Relaxed structures: In0.25Ga0.75As0.8125Sb0.1875/Al0.0625Ga0.9375As0.6875Sb0.3125 on GaAs(001)

Each layer is strained to the substrate's lattice, and an alloy is one quasirandom cell.

Bulk Al0.0625Ga0.9375As0.6875Sb0.3125, strained in its (001) plane (1 Al, 11 As, 15 Ga and 5 Sb atoms), relaxed in r2SCAN+rVV10:
32
Lattice="7.9917 0 0 0 7.9917 0 0 0 11.8465" pbc="T T T"
Ga 4.069 -0.001 0.626
Al 7.89 0.012 0.626
Ga 0.008 3.976 0.731
Ga 3.986 3.992 0.714
As 5.976 0.026 2.141
As 2.013 3.965 2.138
As 5.978 3.979 2.145
Sb 2 0.02 2.16
Ga 5.989 5.998 3.531
Ga 5.912 2.004 3.628
Ga 1.996 5.876 3.592
Ga 2.091 2.106 3.693
Sb 0.001 2.033 5.193
As 4.004 2.044 5.187
Sb 3.998 5.968 5.175
Sb 7.985 5.956 5.182
Ga 3.91 0.094 6.653
Ga 0.108 7.989 6.748
Ga 4.009 3.923 6.763
Ga 7.977 3.994 6.859
As 2.03 0.015 8.223
Sb 5.981 0.011 8.209
As 2.018 3.982 8.222
As 5.97 3.979 8.227
Ga 2.001 2.003 9.669
Ga 5.991 2.095 9.726
Ga 5.977 5.892 9.707
Ga 2.017 5.988 9.652
As 0.001 2.027 11.101
As 3.994 2.025 11.108
As 0 5.959 11.104
As 3.995 5.963 11.112

A superlattice of the two layers (2 Al, 34 As, 39 Ga, 7 In and 14 Sb atoms), relaxed in r2SCAN:
96
Lattice="7.9917 0 0 0 7.9917 0 0 0 35.8525" pbc="T T T"
Ga 3.994 3.948 0.665
Ga 4.038 0.032 0.761
In 0.052 4.029 0.854
In 7.92 7.971 0.906
As 2.124 7.877 2.245
As 2.179 4.11 2.264
Sb 5.853 3.976 2.431
As 5.84 7.976 2.447
In 2.127 1.986 3.711
Ga 2.099 6.009 3.804
Ga 5.824 1.9 3.929
Ga 5.934 6.051 3.957
As 0.061 5.959 5.211
Sb 7.95 2.044 5.328
As 3.965 6.028 5.398
As 3.996 1.952 5.486
Ga 3.929 4.009 6.778
Ga 0.102 4.118 6.818
Ga 3.989 7.967 6.894
In 0.007 7.88 6.961
As 2.037 4.018 8.312
Sb 5.987 4.028 8.322
As 2.124 7.977 8.41
As 5.871 7.973 8.43
Ga 2.053 2.002 9.76
Ga 2.065 5.994 9.779
Ga 5.939 1.941 9.866
Ga 5.925 6.061 9.883
As 0.034 1.947 11.116
As 0.023 6.049 11.097
As 3.957 1.988 11.338
As 3.969 6.012 11.309
In 0.081 4.01 12.646
Ga 3.934 4.034 12.7
In 0.004 7.981 12.809
Ga 3.979 7.956 12.787
Sb 5.923 4.003 14.301
As 2.089 4.127 14.252
As 2.099 7.889 14.303
As 5.884 7.958 14.332
In 2.117 2.029 15.731
Ga 5.867 1.911 15.766
Ga 2.042 5.995 15.826
Ga 5.983 6.051 15.858
Sb 7.901 1.983 17.304
As 0.007 5.989 17.263
As 4.015 5.997 17.288
As 4.087 1.999 17.376
Ga 4.044 4.021 18.738
Ga 4.058 7.972 18.714
Ga 7.951 4.07 18.805
Al 7.887 7.88 18.79
As 2.028 3.982 20.133
As 5.966 4.024 20.244
As 5.948 7.98 20.243
Sb 2.014 0.001 20.263
Ga 5.912 2.005 21.669
Ga 2.087 2.137 21.716
Ga 2.019 5.841 21.651
Ga 5.952 6.004 21.653
Sb 0.002 2.043 23.218
As 3.997 2.056 23.217
Sb 0.002 5.951 23.22
Sb 3.974 5.964 23.274
Ga 3.895 0.116 24.696
Ga 0.113 0.001 24.762
Ga 4.002 3.909 24.817
Ga 7.97 3.995 24.884
As 2.015 0.022 26.247
Sb 5.986 0.014 26.224
As 2.002 3.979 26.243
As 5.973 3.975 26.249
Ga 1.985 2.007 27.675
Ga 5.999 2.097 27.739
Ga 5.983 5.889 27.715
Ga 2.005 5.987 27.657
As 0.003 2.035 29.113
As 3.982 2.036 29.08
As 0 5.952 29.118
As 3.988 5.954 29.092
Ga 4.064 0.006 30.408
Al 7.88 0.016 30.46
Ga 3.953 3.987 30.539
Ga 0.024 3.97 30.602
Sb 2.017 0.022 31.94
As 5.946 0.043 31.931
As 5.948 3.958 31.94
As 2.03 3.961 32.03
Ga 5.943 5.994 33.26
Ga 5.879 2.005 33.441
Ga 2.022 5.931 33.423
Ga 2.134 2.041 33.538
Sb 7.981 1.992 34.932
Sb 7.927 6.009 34.866
Sb 4.04 6.005 34.99
As 4.024 1.979 35.082
